Relaxed structures from a DFT study of one Bi atom on free-standing monolayer 1H-MoSe2 with two neighbouring empty Se columns

They can include metastable forms and reference structures, such as a clean host or a free molecule. Learned potentials proposed many of the starting structures, and made any amorphous part.

A slab (BiMo27Se50, net moment 1 μB), relaxed in r2SCAN+rVV10:
78
Lattice="14.8664 8.5831 0 -14.8664 8.5831 0 0 0 17" pbc="T T F"
Se 0.698 0.577 6.606
Se -5.785 4.319 6.649
Se -2.421 4.244 6.673
Se 7.466 4.318 6.713
Se -0.785 7.095 6.7
Se 2.499 7.092 6.722
Se 5.804 7.147 6.697
Se -7.495 7.214 6.682
Se -4.118 7.171 6.664
Se 9.191 7.19 6.702
Se -5.765 10.049 6.687
Se -2.434 10.034 6.685
Se 0.844 10.011 6.694
Se 4.11 10.033 6.675
Se 7.433 10.027 6.653
Se 10.807 10.015 6.658
Se -4.048 12.923 6.706
Se 5.718 12.94 6.669
Se -0.747 12.97 6.721
Se 2.388 13.004 6.699
Se -2.196 15.821 6.738
Se 0.904 4.091 6.77
Se 4.108 4.229 6.754
Se -10.983 7.337 6.753
Se -9.157 10.061 6.756
Mo -4.104 5.244 8.299
Mo -7.452 5.28 8.304
Mo -5.783 8.125 8.324
Mo -2.454 8.103 8.326
Mo 4.147 8.118 8.345
Mo 7.478 8.131 8.327
Mo -4.086 10.991 8.343
Mo 2.467 11.012 8.339
Mo 5.772 11.001 8.307
Mo 9.101 10.98 8.29
Mo 4.047 13.91 8.333
Mo 1.062 2.208 8.446
Mo -2.496 2.385 8.362
Mo -0.797 5.16 8.353
Mo 2.491 5.19 8.41
Mo 5.802 5.25 8.373
Mo 0.852 8.093 8.352
Mo -9.155 8.152 8.372
Mo 10.869 8.166 8.353
Mo -7.41 10.989 8.364
Mo -0.786 10.99 8.351
Mo -5.72 13.857 8.352
Mo -2.39 13.887 8.376
Mo 0.796 14.013 8.397
Mo -0.374 16.36 8.398
Mo 4.123 2.394 8.487
Mo -12.673 8.055 8.473
Se -5.782 4.308 9.944
Se -2.477 4.258 10.005
Se 7.484 4.321 10.013
Se -4.121 7.148 9.966
Se -0.812 7.116 9.981
Se -10.845 7.163 10.041
Se -7.452 7.169 9.975
Se 2.502 7.154 10.017
Se 5.825 7.189 9.997
Se 9.167 7.201 9.981
Se -5.742 10.023 9.995
Se -2.442 10.014 9.994
Se 0.851 10.017 10
Se 4.136 10.055 9.983
Se 7.444 10.053 9.96
Se 10.748 10.053 10.003
Se -4.07 12.904 10.007
Se -0.754 12.934 10.038
Se 5.749 12.92 9.951
Se 2.429 12.967 10.014
Se 0.821 4.204 10.062
Se 4.174 4.301 10.089
Se -9.038 10.026 10.062
Se -2.283 15.8 10.056
Se -12.316 9.88 10.166
Bi -0.732 1.276 10.394

A slab (BiMo27Se50, net moment 1 μB), relaxed in r2SCAN+rVV10:
78
Lattice="14.8664 8.5831 0 -14.8664 8.5831 0 0 0 17" pbc="T T F"
Se -5.753 4.335 6.624
Se 4.168 4.306 6.604
Se 7.511 4.337 6.591
Se -2.401 4.355 6.593
Se -0.763 7.148 6.629
Se -4.104 7.194 6.604
Se 5.858 7.206 6.601
Se 9.232 7.225 6.596
Se -9.075 10.023 6.6
Se -5.725 10.043 6.585
Se -2.391 10.036 6.596
Se 0.907 10.009 6.627
Se 4.175 10.036 6.624
Se 7.516 10.073 6.608
Se 10.965 10.086 6.624
Se -4.017 12.911 6.577
Se -0.679 12.941 6.602
Se 2.477 12.966 6.645
Se -2.219 15.79 6.572
Se 0.867 0.579 6.704
Se 0.817 4.058 6.727
Se 2.52 7.081 6.659
Se -7.495 7.201 6.652
Se -10.991 7.281 6.723
Se 5.756 12.935 6.653
Mo 5.852 5.293 8.245
Mo 7.538 8.154 8.245
Mo 10.938 8.156 8.238
Mo -7.376 10.994 8.236
Mo -4.055 11 8.236
Mo -5.67 13.873 8.225
Mo -2.347 13.853 8.242
Mo 4.29 2.482 8.302
Mo -2.263 2.574 8.302
Mo 2.547 5.149 8.317
Mo -7.427 5.275 8.284
Mo -4.111 5.307 8.273
Mo -0.785 5.264 8.312
Mo -2.431 8.134 8.266
Mo 0.876 8.102 8.287
Mo 4.189 8.115 8.275
Mo -9.162 8.186 8.315
Mo -5.763 8.152 8.258
Mo -0.74 10.988 8.265
Mo 2.529 10.991 8.292
Mo 5.829 10.993 8.279
Mo 9.186 11.007 8.264
Mo 0.88 13.949 8.309
Mo 4.099 13.894 8.332
Mo -0.414 16.247 8.275
Mo 0.057 2.308 8.414
Mo -12.698 7.804 8.454
Se -5.745 4.322 9.923
Se 2.529 7.118 9.928
Se -7.441 7.203 9.916
Se -4.11 7.209 9.924
Se -0.785 7.186 9.946
Se 5.886 7.196 9.907
Se 9.233 7.209 9.869
Se 0.885 10.016 9.934
Se 4.187 10.022 9.938
Se 7.531 10.046 9.915
Se -5.716 10.063 9.897
Se -2.416 10.052 9.912
Se 10.942 10.053 9.91
Se -7.333 12.927 9.879
Se -4.033 12.91 9.886
Se -0.721 12.925 9.939
Se 5.798 12.901 9.945
Se -2.296 15.753 9.909
Se 0.798 4.16 10.004
Se -2.443 4.369 9.993
Se 4.24 4.358 9.968
Se -8.988 10.067 9.967
Se 2.47 12.925 9.984
Se -10.833 7.193 10.072
Se 0.21 0.495 10.25
Bi -12.099 10.043 10.428

A slab (BiMo27Se50, net moment 3 μB), relaxed in r2SCAN+rVV10:
78
Lattice="14.8664 8.5831 0 -14.8664 8.5831 0 0 0 17" pbc="T T F"
Se 0.873 0.554 5.83
Se 0.781 4.115 5.828
Se -5.769 4.323 5.825
Se 4.147 4.329 5.75
Se 7.48 4.322 5.823
Se -2.438 4.36 5.772
Se 2.501 7.102 5.837
Se -10.969 7.22 5.819
Se -7.509 7.198 5.85
Se -4.133 7.192 5.814
Se -0.8 7.163 5.817
Se 5.85 7.189 5.815
Se 9.227 7.211 5.837
Se -9.094 10.015 5.755
Se -5.752 10.044 5.81
Se -2.43 10.038 5.814
Se 0.87 10.001 5.82
Se 4.163 10.017 5.815
Se 7.507 10.051 5.819
Se 10.947 10.074 5.843
Se -4.03 12.918 5.82
Se -0.71 12.921 5.793
Se 2.464 12.915 5.805
Se 5.757 12.907 5.832
Se -2.216 15.802 5.794
Mo 4.306 2.51 7.449
Mo 0.076 2.369 7.477
Mo -2.267 2.598 7.487
Mo 2.517 5.155 7.47
Mo -7.449 5.265 7.475
Mo -4.132 5.297 7.477
Mo -0.815 5.265 7.485
Mo 5.8 5.28 7.461
Mo -12.71 7.675 7.523
Mo -5.788 8.148 7.469
Mo -2.458 8.13 7.474
Mo 0.85 8.098 7.474
Mo 4.172 8.108 7.471
Mo 7.522 8.143 7.469
Mo -9.221 8.181 7.475
Mo 10.946 8.153 7.473
Mo -7.426 10.96 7.457
Mo -4.08 10.997 7.467
Mo -0.765 10.982 7.473
Mo 2.508 10.968 7.476
Mo 5.811 10.979 7.474
Mo 9.164 11.002 7.475
Mo -5.693 13.863 7.463
Mo -2.325 13.868 7.468
Mo 0.872 13.905 7.476
Mo 4.073 13.868 7.49
Mo -0.396 16.271 7.467
Se 0.79 4.125 9.122
Se -5.773 4.323 9.127
Se 7.478 4.319 9.097
Se 2.505 7.101 9.107
Se -7.502 7.203 9.095
Se -4.137 7.199 9.132
Se -0.801 7.173 9.138
Se 5.851 7.179 9.119
Se 9.222 7.203 9.099
Se -2.436 10.041 9.128
Se 0.868 10 9.13
Se 4.165 10.011 9.133
Se 7.505 10.044 9.126
Se -5.76 10.051 9.119
Se 10.932 10.066 9.116
Se -4.036 12.917 9.11
Se 5.768 12.898 9.125
Se -2.226 15.8 9.138
Se 0.777 0.585 9.187
Se 4.148 4.314 9.169
Se -2.445 4.37 9.193
Se -10.919 7.213 9.179
Se -9.1 10.035 9.163
Se -0.718 12.922 9.151
Se 2.459 12.91 9.152
Bi -0.827 1.213 11.25

A slab (BiMo27Se50, net moment 1 μB), relaxed in r2SCAN+rVV10:
78
Lattice="14.8664 8.5831 0 -14.8664 8.5831 0 0 0 17" pbc="T T F"
Se 4.085 4.238 6.544
Se 7.445 4.302 6.534
Se -9.153 9.991 6.547
Se -5.787 10.013 6.54
Se -2.453 10.03 6.545
Se -4.071 12.914 6.54
Se -2.432 4.21 6.606
Se 0.754 4.163 6.607
Se -5.777 4.29 6.578
Se -4.132 7.137 6.565
Se -0.829 7.12 6.576
Se 2.469 7.125 6.556
Se -10.942 7.185 6.622
Se -7.495 7.156 6.567
Se 5.8 7.16 6.55
Se 9.196 7.202 6.573
Se -12.685 9.823 6.617
Se 0.838 10.019 6.555
Se 4.119 10.04 6.564
Se 7.467 10.028 6.566
Se 10.898 10.03 6.606
Se 5.734 12.902 6.586
Se -0.73 12.989 6.559
Se 2.394 12.988 6.588
Se -2.189 15.88 6.604
Mo -4.117 5.229 8.232
Mo 2.452 5.203 8.21
Mo 5.771 5.228 8.186
Mo -7.455 5.251 8.226
Mo -9.168 8.111 8.224
Mo -5.805 8.105 8.205
Mo -2.478 8.116 8.212
Mo 0.826 8.101 8.213
Mo 4.129 8.107 8.203
Mo 7.477 8.111 8.207
Mo 10.885 8.135 8.245
Mo -10.825 10.909 8.195
Mo -7.457 10.967 8.183
Mo -4.115 10.988 8.188
Mo -0.796 11.001 8.201
Mo 2.454 11.004 8.221
Mo 5.783 10.976 8.221
Mo 9.13 10.965 8.226
Mo -5.74 13.845 8.188
Mo -2.402 13.879 8.197
Mo 4.056 13.862 8.25
Mo 0.806 14.063 8.246
Mo 0.644 2.293 8.29
Mo -2.321 2.352 8.297
Mo -0.828 5.212 8.259
Mo -12.668 7.969 8.306
Mo -0.477 16.444 8.305
Se 4.109 4.248 9.838
Se 7.444 4.298 9.832
Se 5.797 7.141 9.843
Se -9.133 10.027 9.842
Se -5.79 10.031 9.838
Se -4.088 12.899 9.839
Se 0.811 4.237 9.904
Se -5.786 4.289 9.877
Se -2.465 4.254 9.919
Se 2.482 7.13 9.858
Se -10.881 7.174 9.915
Se -7.479 7.169 9.868
Se -4.141 7.163 9.867
Se -0.829 7.162 9.879
Se 9.16 7.163 9.852
Se -12.498 9.929 9.907
Se -2.466 10.046 9.852
Se 0.824 10.019 9.865
Se 4.118 10.023 9.866
Se 7.456 10.01 9.869
Se 10.83 10.02 9.901
Se 5.75 12.885 9.879
Se -0.763 12.953 9.863
Se 2.386 12.962 9.894
Se -2.277 15.726 9.927
Bi -0.711 1.124 10.466
